Relaxed structures from a DFT study of a Si vacancy near the interface of SiO2 on Si0.75Ge0.25(001) strained to Si

They can include metastable forms and reference structures, such as a clean host or a free molecule. Learned potentials proposed many of the starting structures, and made any amorphous part.

A periodic cell (Ge20H6O69Si112, charge -1, net moment 1 μB), relaxed in r2SCAN:
207
Lattice="10.8886 0 0 0 10.8886 0 0.5327 0.1803 30.2467" pbc="T T T"
O 2.834 8.052 0.085
O 8.369 2.633 0.291
Si 1.632 7.03 0.602
Si 3.913 9.178 0.645
H 2.831 0.847 0.679
Si 4.327 4.062 0.694
Si 7.533 7.315 0.739
Si 9.174 9.091 0.743
Si 7.223 1.539 0.788
Si 9.58 3.626 0.814
Si 1.498 0.613 1.261
Si 2.798 5.401 1.896
Si 8.432 5.444 1.942
Si 5.653 8.148 1.937
Si 0.109 8.206 1.959
Si 5.612 2.697 2.086
Si 8.299 10.832 2.096
Si 0.26 2.484 2.161
Si 1.477 9.815 3.031
Si 4.027 1.298 3.214
Si 4.216 6.791 3.232
Si 6.981 4.15 3.322
Si 1.527 4.061 3.377
Si 9.72 6.811 3.362
Si 6.844 9.562 3.412
Si 9.623 1.325 3.485
Ge 2.865 8.341 4.513
Ge 5.476 0.111 4.715
Si 2.964 2.766 4.704
Si 8.314 2.812 4.732
Ge 5.55 5.466 4.708
Si 8.309 8.203 4.689
Ge 0.176 5.461 4.772
Ge 0.148 10.848 4.762
Si 1.55 6.928 6.043
Ge 1.538 1.427 6.103
Ge 6.946 1.437 6.119
Si 4.205 4.128 6.146
Ge 6.955 6.86 6.118
Si 9.649 9.507 6.138
Si 4.195 9.58 6.112
Si 9.671 4.096 6.151
Si 0.144 2.754 7.518
Si 5.578 2.796 7.516
Si 8.315 5.459 7.501
Si 2.874 5.556 7.46
Si 0.157 8.177 7.473
Si 5.557 8.234 7.49
Si 2.858 10.918 7.504
Si 8.324 10.927 7.493
Si 4.204 1.428 8.838
Si 1.532 4.137 8.825
Si 9.676 6.832 8.84
Si 6.942 9.579 8.847
Si 9.656 1.405 8.885
Si 6.966 4.113 8.882
Si 4.213 6.884 8.879
Si 1.499 9.546 8.854
Si 2.898 2.801 10.221
Ge 11.021 5.44 10.236
Si 8.317 8.205 10.181
Ge 5.543 10.947 10.233
Si 8.319 2.777 10.271
Ge 5.579 5.476 10.256
Si 2.866 8.245 10.257
Ge 11.012 10.891 10.263
Ge 1.553 1.418 11.635
Si 9.613 9.508 11.62
Ge 6.905 1.447 11.681
Si 4.231 4.108 11.669
Si 9.677 4.1 11.677
Ge 1.528 6.827 11.65
Ge 6.993 6.871 11.658
Si 4.186 9.61 11.659
Si 11.06 2.752 13.021
Si 10.952 8.139 12.989
Si 5.574 8.271 12.972
Si 8.241 10.855 12.968
Si 5.546 2.816 13.14
Si 2.925 5.467 13.052
Si 8.349 5.469 13.066
Si 2.875 10.952 13.105
Si 9.629 1.321 14.229
Si 1.437 9.474 14.292
Si 1.572 4.086 14.393
Si 4.285 6.923 14.354
Si 6.894 9.557 14.413
Si 4.194 1.456 14.55
Si 6.992 4.17 14.477
Si 9.658 6.833 14.48
Si 10.908 10.781 15.572
Si 8.389 2.683 15.676
Si 2.822 8.198 15.684
Ge 11.103 5.44 15.798
Ge 5.781 5.767 15.829
Si 8.277 8.243 15.797
Si 3.029 3.001 15.945
Ge 5.592 10.948 15.89
O 1.074 0.904 16.321
Si 10.084 3.648 16.967
Si 7.314 1.197 17.13
Si 4.219 4.632 17.074
Si 1.827 6.608 17.1
Si 3.975 9.643 17.092
Si 9.425 9.783 17.078
O 2.316 2.654 17.448
Si 0.808 2.033 17.453
Ge 6.944 7.207 17.503
O 3.042 5.644 17.638
O 8.383 10.94 17.638
H 3.046 10.57 17.797
H 9.644 4.024 18.323
O 6.819 2.051 18.434
O 5.029 4.02 18.353
O 1.114 7.248 18.419
O 10.004 9.003 18.408
Si 5.351 8.595 18.62
O 11.196 1.247 18.782
Si 6.333 3.442 19.103
O 7.56 4.511 19.16
O 9.603 6.455 19.192
Si 10.646 7.709 19.155
Si 8.022 6.065 19.391
O 5.953 9.882 19.474
O 4.765 7.568 19.774
Si 10.928 1.274 20.373
O 5.866 3.135 20.605
O 11.067 8.171 20.649
O 9.344 1.226 20.77
O 0.691 2.644 20.896
O 4.655 0.821 21.024
O 7.776 6.355 20.988
Si 5.653 10.442 20.97
O 0.704 10.81 20.992
O 3.281 3.02 21.231
Si 4.583 7.697 21.384
Si 4.733 2.38 21.466
Si 10.935 9.46 21.615
O 7.045 10.944 21.597
O 1.6 5.001 21.665
Si 1.804 3.38 21.798
O 3.062 7.292 21.752
O 4.952 9.227 21.796
O 9.348 9.725 21.839
Si 8.605 0.275 21.872
O 5.546 6.696 22.202
Si 7.043 6.137 22.426
Si 2.353 6.1 22.587
O 7.018 4.574 22.88
O 5.228 2.562 22.999
O 0.758 9.172 23.026
O 8.768 0.928 23.334
O 1.556 2.818 23.287
O 3.495 5.255 23.364
O 7.718 6.99 23.627
O 1.371 6.727 23.7
Si 6.235 3.517 23.843
H 2.016 3.2 24.043
Si 0.664 8.086 24.219
O 10.029 7.731 24.539
O 7.232 2.56 24.676
Si 8.078 1.179 24.771
O 5.375 4.378 24.912
Si 3.93 5.09 24.905
Si 8.577 7.231 24.984
O 7.129 10.792 25.148
O 2.783 4.115 25.52
O 1.352 8.679 25.535
O 4.002 6.536 25.601
O 8.686 5.823 25.79
O 9.267 1.364 25.851
O 7.956 8.396 25.936
O 5.429 8.77 25.956
H 2.89 10.601 26.087
Si 6.841 9.556 26.175
O 0.689 2.703 26.301
Si 4.518 7.627 26.685
Si 2.171 9.472 26.687
Si 1.962 3.563 26.804
Si 10.14 2.221 26.91
O 9.318 3.589 27.221
Si 8.898 5.158 27.259
O 3.237 8.397 27.302
O 2.947 2.598 27.637
O 5.135 4.113 27.702
O 1.533 4.855 27.662
O 6.83 10.221 27.654
O 5.354 6.794 27.799
O 1.161 10.029 27.815
O 7.499 5.264 28.045
O 10.073 6.007 28.01
O 5.211 1.44 28.092
O 10.453 1.252 28.173
Si 4.385 2.807 28.344
Si 5.928 5.381 28.366
Si 6.071 0.236 28.775
Si 0.532 5.489 28.765
Si 11.137 10.835 28.888
O 9.995 9.821 29.442
O 1.335 6.658 29.526
H 7.723 7.278 29.558
O 5.066 10.146 29.584
O 7.177 0.947 29.703
O 10.965 4.305 29.755
O 4.143 3.164 29.901
O 5.707 5.291 29.967
O 1.125 0.385 30.165

A periodic cell (Ge20H6O69Si112, charge +2), relaxed in HSE06:
207
Lattice="10.8886 0 0 0 10.8886 0 0.5327 0.1803 30.2467" pbc="T T T"
O 2.831 8.149 0.188
O 8.355 2.662 0.319
Si 4.41 4.09 0.632
Si 1.687 7.057 0.631
Si 3.948 9.275 0.627
Si 1.252 1.262 0.763
Si 7.295 1.516 0.832
Si 7.476 7.328 0.764
Si 9.143 9.081 0.757
Si 9.472 3.674 0.98
Si 2.815 5.364 1.885
Si 5.591 8.165 1.931
Si 2.848 0.06 1.974
Si 8.339 5.483 2.004
Si 0.065 8.171 1.992
Si 5.692 2.744 2.057
Si 8.361 10.8 2.199
Si 10.902 2.392 2.398
Si 4.199 6.762 3.234
Si 4.232 1.399 3.332
Si 1.462 4.027 3.33
Ge 1.51 9.52 3.335
Si 7.02 4.102 3.391
Si 9.686 6.793 3.398
Si 6.823 9.527 3.391
Si 9.701 0.937 3.878
Si 2.9 2.787 4.682
Si 2.9 8.143 4.731
Si 8.32 8.249 4.674
Si 8.335 2.691 4.811
Ge 0.139 5.407 4.765
Ge 5.579 5.47 4.751
Ge 5.516 10.913 4.786
Si 9.652 9.805 5.878
Ge 1.5 6.851 6.137
Ge 6.977 6.896 6.143
Si 4.183 9.508 6.145
Ge 1.614 1.518 6.24
Ge 6.874 1.452 6.191
Si 4.184 4.142 6.158
Si 9.637 4.08 6.166
Si 10.983 8.359 7.345
Si 8.299 0.065 7.48
Si 5.519 2.822 7.55
Si 2.85 5.488 7.545
Si 8.303 5.468 7.507
Si 5.556 8.213 7.531
Si 2.83 10.832 7.52
Si 10.956 2.752 7.559
Si 4.144 1.448 8.838
Si 9.642 6.931 8.755
Si 6.94 9.568 8.845
Si 9.607 1.391 8.915
Si 1.514 4.099 8.878
Si 6.941 4.134 8.889
Si 4.197 6.864 8.903
Si 1.435 9.54 8.871
Ge 10.974 5.5 10.179
Si 2.824 8.228 10.248
Si 8.289 8.206 10.185
Ge 5.514 10.944 10.211
Si 2.85 2.767 10.268
Si 8.276 2.786 10.276
Ge 5.557 5.473 10.284
Ge 10.974 10.895 10.287
Si 9.638 4.137 11.641
Ge 1.497 6.821 11.649
Si 9.576 9.502 11.628
Si 4.147 9.605 11.635
Ge 1.509 1.401 11.671
Ge 6.861 1.456 11.677
Si 4.201 4.097 11.676
Ge 6.967 6.875 11.667
Si 11.011 2.779 12.998
Si 2.892 5.46 13.042
Si 10.914 8.134 12.985
Si 5.532 8.275 12.957
Si 8.192 10.847 12.957
Si 5.508 2.81 13.145
Si 8.317 5.469 13.061
Si 2.848 10.934 13.107
Si 9.576 1.34 14.195
Si 4.249 6.921 14.337
Si 1.409 9.461 14.287
Si 1.532 4.088 14.373
Si 6.846 9.555 14.405
Si 4.162 1.44 14.543
Si 6.956 4.17 14.466
Si 9.62 6.832 14.471
Si 10.863 10.789 15.535
Si 8.347 2.682 15.656
Si 2.791 8.186 15.673
Ge 11.065 5.437 15.774
Ge 5.754 5.777 15.808
Si 8.223 8.23 15.774
Si 2.988 2.994 15.915
Ge 5.549 10.933 15.892
O 1.015 0.917 16.279
Si 10.044 3.649 16.937
Si 4.185 4.624 17.048
Si 9.381 9.775 17.046
Si 7.276 1.195 17.118
Si 1.791 6.596 17.082
Si 3.933 9.624 17.092
Si 0.769 2.036 17.429
O 2.277 2.65 17.4
Ge 6.915 7.195 17.505
O 3.006 5.63 17.594
O 8.352 10.938 17.588
H 2.988 10.557 17.76
O 5.014 4.011 18.297
H 9.582 4.047 18.275
O 9.978 8.983 18.342
O 6.79 2.055 18.407
O 1.072 7.235 18.384
Si 5.312 8.581 18.627
O 11.162 1.271 18.756
Si 6.296 3.437 19.09
O 7.523 4.503 19.143
Si 10.614 7.708 19.131
O 9.568 6.46 19.174
Si 8.003 6.042 19.404
O 5.904 9.882 19.441
O 4.769 7.544 19.778
Si 10.901 1.29 20.353
O 5.798 3.137 20.575
O 11.044 8.198 20.602
O 9.317 1.23 20.732
O 0.655 2.657 20.881
Si 5.623 10.439 20.946
O 0.686 10.827 20.95
O 4.626 0.813 20.996
O 7.763 6.322 20.994
O 3.234 2.993 21.26
Si 4.585 7.69 21.392
Si 4.691 2.363 21.456
O 7.027 10.929 21.541
Si 10.922 9.482 21.576
O 1.587 5.001 21.657
O 3.069 7.271 21.746
Si 8.579 0.276 21.828
Si 1.759 3.38 21.802
O 4.934 9.227 21.776
O 9.338 9.738 21.811
O 5.562 6.723 22.229
Si 7.041 6.116 22.44
Si 2.335 6.098 22.577
O 6.969 4.558 22.886
O 5.213 2.527 22.979
O 0.76 9.191 22.976
O 8.717 0.936 23.286
O 1.474 2.844 23.295
O 3.454 5.256 23.39
O 7.762 6.922 23.649
O 1.349 6.743 23.672
Si 6.192 3.49 23.834
H 1.914 3.248 24.045
Si 0.673 8.117 24.171
O 10.042 7.798 24.538
Si 8.082 1.2 24.734
O 7.198 2.551 24.678
O 5.314 4.32 24.915
Si 3.916 5.112 24.916
Si 8.625 7.226 24.981
O 7.186 10.805 25.2
O 1.399 8.706 25.472
O 2.736 4.238 25.62
O 4.084 6.563 25.588
O 9.322 1.436 25.747
O 8.824 5.852 25.84
O 7.955 8.36 25.936
O 5.442 8.837 26.01
Si 6.892 9.553 26.186
H 2.867 10.641 26.182
O 0.765 2.668 26.413
Si 4.542 7.66 26.678
Si 2.16 9.455 26.673
Si 10.155 2.217 26.869
Si 2.04 3.532 26.886
O 9.357 3.582 27.25
Si 8.98 5.16 27.287
O 3.233 8.386 27.298
O 3.136 2.567 27.589
O 5.268 4.153 27.689
O 6.943 10.172 27.701
O 5.385 6.838 27.811
O 1.086 9.927 27.802
O 1.616 4.678 27.942
O 10.343 1.17 28.105
O 5.445 1.472 28.066
O 7.585 5.339 28.078
O 10.16 5.916 28.131
Si 4.571 2.811 28.274
Si 6.008 5.445 28.344
Si 6.188 0.218 28.771
Si 11.031 10.766 28.796
Si 0.59 5.424 28.923
O 9.925 9.765 29.457
O 1.379 6.673 29.599
H 7.727 7.274 29.58
O 5.088 10.205 29.567
O 7.255 0.828 29.83
O 4.378 3.117 29.863
O 5.76 5.357 29.962
O 0.989 0.36 30.093
H 2.275 2.522 30.149
O 11.033 4.376 30.08

A periodic cell (Ge20H6O69Si112, charge +1, net moment 1 μB), relaxed in HSE06:
207
Lattice="10.8886 0 0 0 10.8886 0 0.5327 0.1803 30.2467" pbc="T T T"
O 2.856 8.105 0.184
O 8.348 2.645 0.295
H 2.731 1.286 0.6
Si 4.322 4.104 0.65
Si 1.667 7.058 0.631
Si 7.514 7.316 0.717
Si 9.17 9.088 0.712
Si 7.233 1.519 0.752
Si 9.524 3.677 0.803
Si 3.92 9.201 0.803
Si 1.427 0.811 1.108
Si 2.828 5.422 1.915
Si 8.369 5.442 1.932
Si 5.585 2.654 2.011
Si 5.676 8.126 1.956
Si 0.058 8.182 1.955
Si 0.185 2.53 2.14
Si 8.29 10.806 2.079
Si 2.676 10.297 2.622
Si 1.542 4.037 3.34
Si 6.961 4.08 3.303
Si 4.241 6.793 3.26
Si 4.156 1.246 3.356
Si 9.651 1.257 3.431
Si 9.703 6.768 3.355
Si 6.888 9.517 3.422
Si 2.95 8.435 4.462
Si 2.933 2.735 4.709
Si 8.347 2.768 4.737
Ge 0.189 5.428 4.733
Ge 5.574 5.426 4.727
Si 8.323 8.149 4.697
Ge 5.589 0.031 4.811
Ge 0.1 10.881 4.886
Ge 1.59 6.979 5.969
Ge 1.591 1.387 6.149
Si 4.23 4.079 6.139
Si 9.703 4.072 6.137
Ge 6.976 6.813 6.136
Si 4.221 9.526 6.134
Ge 6.998 1.437 6.162
Si 9.643 9.426 6.169
Si 2.905 5.53 7.435
Si 0.137 2.733 7.535
Si 5.592 2.769 7.537
Si 8.345 5.418 7.509
Si 0.174 8.154 7.507
Si 5.578 8.178 7.509
Si 2.903 10.868 7.541
Si 8.349 10.91 7.521
Si 1.562 4.117 8.81
Si 9.699 6.788 8.849
Si 4.235 1.395 8.858
Si 9.681 1.374 8.909
Si 6.992 4.083 8.889
Si 4.232 6.835 8.886
Si 1.518 9.516 8.874
Si 6.962 9.533 8.853
Si 2.919 2.778 10.217
Ge 11.045 5.404 10.242
Si 8.341 8.166 10.183
Ge 5.573 10.912 10.246
Si 8.33 2.745 10.286
Ge 5.604 5.444 10.267
Si 2.883 8.2 10.261
Ge 11.04 10.864 10.282
Ge 1.575 1.401 11.64
Si 9.628 9.477 11.621
Ge 6.921 1.416 11.699
Si 4.248 4.077 11.669
Si 9.692 4.071 11.679
Ge 1.546 6.793 11.664
Ge 7.01 6.846 11.665
Si 4.2 9.572 11.658
Si 11.073 2.728 13.02
Si 10.963 8.115 12.991
Si 5.585 8.243 12.974
Si 8.258 10.818 12.971
Si 5.553 2.789 13.145
Si 2.947 5.434 13.055
Si 8.364 5.442 13.065
Si 2.895 10.923 13.101
Si 9.643 1.295 14.218
Si 1.452 9.452 14.29
Si 1.583 4.059 14.387
Si 4.298 6.894 14.353
Si 6.902 9.53 14.41
Si 4.2 1.429 14.55
Si 6.999 4.148 14.47
Si 9.663 6.813 14.475
Si 10.915 10.758 15.567
Si 8.398 2.658 15.65
Si 2.835 8.171 15.676
Ge 11.114 5.42 15.775
Ge 5.795 5.747 15.828
Si 8.27 8.21 15.792
Si 3.024 2.971 15.946
Ge 5.601 10.922 15.883
O 1.061 0.881 16.328
Si 10.084 3.636 16.935
Si 7.324 1.181 17.116
Si 4.223 4.604 17.064
Si 1.831 6.584 17.092
Si 3.982 9.62 17.081
Si 9.423 9.755 17.059
O 2.304 2.631 17.433
Si 0.794 2.018 17.452
Ge 6.948 7.184 17.513
O 3.047 5.62 17.611
O 8.389 10.919 17.602
H 3.042 10.555 17.754
O 5.048 4.001 18.326
H 9.614 4.037 18.271
O 6.838 2.05 18.403
O 1.107 7.22 18.398
O 10.007 8.967 18.369
Si 5.348 8.585 18.626
O 11.149 1.264 18.778
Si 6.343 3.427 19.094
Si 10.648 7.693 19.145
O 7.566 4.497 19.162
O 9.604 6.443 19.199
Si 8.031 6.043 19.41
O 5.938 9.88 19.46
O 4.768 7.56 19.774
Si 10.911 1.288 20.377
O 5.858 3.115 20.584
O 11.072 8.186 20.621
O 9.339 1.248 20.816
O 0.69 2.655 20.873
O 4.645 0.816 21.01
O 7.776 6.341 20.997
Si 5.643 10.441 20.959
O 0.696 10.821 20.967
O 3.275 3.018 21.227
Si 4.581 7.701 21.384
Si 4.723 2.372 21.451
O 1.599 5.005 21.639
Si 10.931 9.473 21.587
O 7.039 10.935 21.575
O 3.059 7.298 21.74
Si 1.798 3.386 21.78
O 4.944 9.231 21.785
O 9.346 9.727 21.815
Si 8.591 0.266 21.881
O 5.553 6.717 22.209
Si 7.042 6.145 22.437
Si 2.33 6.113 22.56
O 6.997 4.588 22.898
O 5.224 2.558 22.979
O 0.749 9.19 23
O 1.534 2.832 23.268
O 8.713 0.863 23.372
O 3.471 5.283 23.353
O 7.728 6.994 23.639
O 1.325 6.735 23.655
Si 6.21 3.516 23.833
H 1.982 3.222 24.023
Si 0.654 8.104 24.185
O 10.021 7.797 24.563
O 7.205 2.564 24.674
Si 8.047 1.189 24.796
O 5.329 4.356 24.903
Si 3.906 5.101 24.882
Si 8.578 7.269 24.989
O 7.104 10.835 25.282
O 2.737 4.163 25.51
O 1.389 8.676 25.487
O 3.994 6.528 25.609
O 8.723 5.867 25.808
O 9.253 1.418 25.85
O 5.404 8.757 25.943
O 7.929 8.41 25.959
H 2.906 10.611 26.086
Si 6.798 9.547 26.22
O 0.687 2.731 26.333
Si 2.177 9.469 26.646
Si 4.5 7.622 26.678
Si 1.965 3.591 26.799
Si 10.129 2.256 26.904
O 9.333 3.63 27.256
Si 8.929 5.203 27.265
O 3.228 8.401 27.307
O 2.986 2.627 27.592
O 5.219 4.109 27.701
O 1.566 4.851 27.724
O 5.337 6.798 27.808
O 1.134 10.018 27.76
O 6.681 10.119 27.751
O 10.109 6.04 28.035
O 7.539 5.334 28.068
O 10.432 1.258 28.161
O 5.204 1.448 28.154
Si 4.407 2.84 28.313
Si 5.963 5.406 28.352
Si 6.022 0.229 28.839
Si 0.56 5.52 28.786
Si 11.125 10.83 28.817
O 10.007 9.822 29.435
H 7.708 7.29 29.54
O 1.369 6.686 29.571
O 7.216 0.911 29.686
O 10.971 4.37 29.811
O 5.004 10.316 29.829
O 4.115 3.255 29.855
O 5.748 5.31 29.968
O 1.148 0.37 30.089

A periodic cell (Ge20H6O69Si112), relaxed in HSE06:
207
Lattice="10.8886 0 0 0 10.8886 0 0.5327 0.1803 30.2467" pbc="T T T"
O 2.823 8.158 0.235
O 8.364 2.67 0.284
H 2.788 1.38 0.686
Si 7.207 1.583 0.732
Si 4.291 4.183 0.675
Si 7.603 7.341 0.743
Si 9.549 3.671 0.839
Si 1.607 7.206 0.807
Si 3.972 9.215 0.798
Si 9.212 9.151 0.827
Si 1.497 0.826 1.145
Si 8.417 5.454 1.949
Si 5.705 8.092 1.921
Si 5.601 2.739 2.007
Si 2.773 5.462 1.959
Si 8.204 10.861 2.075
Si 0.17 2.48 2.169
Si 0.073 8.467 2.309
Si 2.841 10.334 2.592
Si 4.223 1.288 3.336
Si 6.999 4.1 3.32
Si 4.264 6.784 3.26
Si 1.52 4.012 3.354
Si 9.704 6.788 3.393
Si 6.865 9.497 3.418
Si 9.613 1.21 3.455
Si 3.02 8.471 4.409
Ge 0.077 10.424 4.454
Si 2.888 2.658 4.695
Si 8.357 2.743 4.729
Ge 0.183 5.415 4.749
Ge 5.541 5.374 4.721
Si 8.26 8.101 4.722
Ge 5.596 0.028 4.815
Ge 1.474 1.141 5.92
Ge 1.619 6.987 5.925
Si 4.185 4.018 6.122
Si 9.706 4.032 6.137
Ge 6.932 6.748 6.143
Si 9.605 9.405 6.127
Si 4.243 9.498 6.135
Ge 7.005 1.426 6.164
Si 0.155 2.592 7.411
Si 2.886 5.499 7.405
Si 5.569 2.735 7.522
Si 8.336 5.371 7.498
Si 0.152 8.128 7.453
Si 5.571 8.138 7.511
Si 2.851 10.828 7.462
Si 8.343 10.866 7.495
Si 1.535 4.031 8.728
Si 4.188 1.35 8.805
Si 9.692 6.758 8.814
Si 1.498 9.477 8.835
Si 6.956 9.504 8.835
Si 9.677 1.335 8.87
Si 6.971 4.047 8.875
Si 4.209 6.796 8.871
Si 2.9 2.742 10.177
Si 8.322 2.703 10.25
Ge 11.03 5.337 10.179
Ge 5.589 5.412 10.249
Si 8.336 8.135 10.159
Si 2.857 8.165 10.233
Ge 11.027 10.828 10.25
Ge 5.536 10.873 10.204
Ge 1.559 1.367 11.61
Si 4.228 4.04 11.639
Si 9.673 4.036 11.647
Ge 1.521 6.741 11.617
Ge 6.997 6.819 11.64
Si 9.62 9.445 11.599
Si 4.176 9.538 11.631
Ge 6.899 1.376 11.656
Si 5.567 8.215 12.949
Si 8.24 10.785 12.941
Si 11.057 2.697 12.991
Si 2.929 5.402 13.024
Si 8.351 5.411 13.037
Si 10.953 8.075 12.962
Si 5.54 2.755 13.112
Si 2.877 10.892 13.077
Si 9.625 1.266 14.191
Si 4.279 6.867 14.329
Si 1.438 9.419 14.269
Si 1.566 4.032 14.36
Si 6.982 4.119 14.442
Si 6.884 9.502 14.389
Si 4.186 1.4 14.523
Si 9.647 6.784 14.451
Si 10.895 10.727 15.543
Si 8.381 2.63 15.624
Si 2.824 8.146 15.665
Ge 11.102 5.396 15.753
Ge 5.778 5.721 15.807
Si 8.251 8.181 15.771
Si 3.012 2.948 15.916
Ge 5.588 10.9 15.866
O 1.033 0.839 16.332
Si 10.065 3.613 16.908
Si 4.208 4.58 17.044
Si 9.402 9.729 17.032
Si 7.311 1.162 17.1
Si 1.816 6.558 17.079
Si 3.974 9.597 17.073
Si 0.779 2 17.431
O 2.29 2.606 17.404
Ge 6.93 7.163 17.501
O 3.031 5.591 17.601
O 8.376 10.897 17.587
H 3.032 10.531 17.745
H 9.593 4.012 18.244
O 5.033 3.976 18.311
O 9.992 8.945 18.346
O 6.832 2.033 18.395
O 1.091 7.191 18.391
Si 5.346 8.577 18.625
O 11.152 1.284 18.787
Si 6.329 3.409 19.082
Si 10.632 7.676 19.129
O 7.549 4.482 19.165
O 9.587 6.427 19.2
Si 8.012 6.03 19.409
O 5.943 9.869 19.468
O 4.772 7.557 19.784
Si 10.911 1.288 20.38
O 5.842 3.106 20.575
O 11.048 8.183 20.606
O 9.337 1.247 20.81
O 0.691 2.64 20.917
O 4.646 0.807 21.013
O 7.768 6.325 21.004
Si 5.65 10.436 20.963
O 0.689 10.812 20.957
O 3.27 3.003 21.264
Si 4.585 7.701 21.392
Si 4.724 2.361 21.461
Si 10.921 9.466 21.578
O 7.04 10.938 21.59
O 1.598 5 21.656
O 3.062 7.294 21.745
Si 1.796 3.382 21.817
O 4.946 9.231 21.793
O 9.342 9.736 21.832
Si 8.594 0.28 21.892
O 5.557 6.727 22.227
Si 7.042 6.143 22.451
Si 2.333 6.111 22.57
O 6.977 4.587 22.911
O 5.241 2.538 22.985
O 0.752 9.178 22.983
O 1.532 2.851 23.315
O 8.739 0.907 23.369
O 3.471 5.278 23.362
O 1.332 6.738 23.665
O 7.737 6.973 23.661
Si 6.2 3.513 23.851
H 1.934 3.281 24.073
Si 0.656 8.11 24.184
O 10.023 7.799 24.557
O 7.218 2.585 24.69
Si 8.094 1.232 24.808
O 5.298 4.333 24.918
Si 3.907 5.141 24.898
Si 8.588 7.269 25.011
O 7.17 10.861 25.276
O 1.386 8.702 25.476
O 2.699 4.3 25.576
O 4.061 6.595 25.556
O 9.304 1.493 25.853
O 8.751 5.888 25.857
O 5.423 8.824 25.941
O 7.939 8.424 25.962
H 2.894 10.641 26.066
Si 6.83 9.586 26.222
O 0.668 2.897 26.437
Si 2.172 9.499 26.638
Si 4.522 7.676 26.661
Si 1.959 3.743 26.897
Si 10.132 2.315 26.969
O 9.28 3.653 27.337
Si 8.931 5.239 27.332
O 3.232 8.431 27.279
O 2.981 2.733 27.623
O 5.243 4.154 27.721
O 1.13 10.04 27.747
O 6.716 10.18 27.736
O 1.624 5.012 27.848
O 5.34 6.848 27.794
O 5.164 1.474 28.138
O 7.534 5.409 28.11
O 10.111 6.071 28.101
O 10.454 1.273 28.182
Si 4.415 2.891 28.333
Si 5.955 5.466 28.379
Si 6.021 0.274 28.822
Si 0.557 5.616 28.91
Si 11.185 10.864 28.857
O 10.117 9.853 29.542
O 7.199 1.005 29.642
H 7.821 7.345 29.555
O 1.224 6.815 29.788
O 5.036 10.309 29.789
O 4.14 3.3 29.874
O 11.003 4.386 29.852
O 1.288 0.435 30.048
O 5.706 5.399 29.984
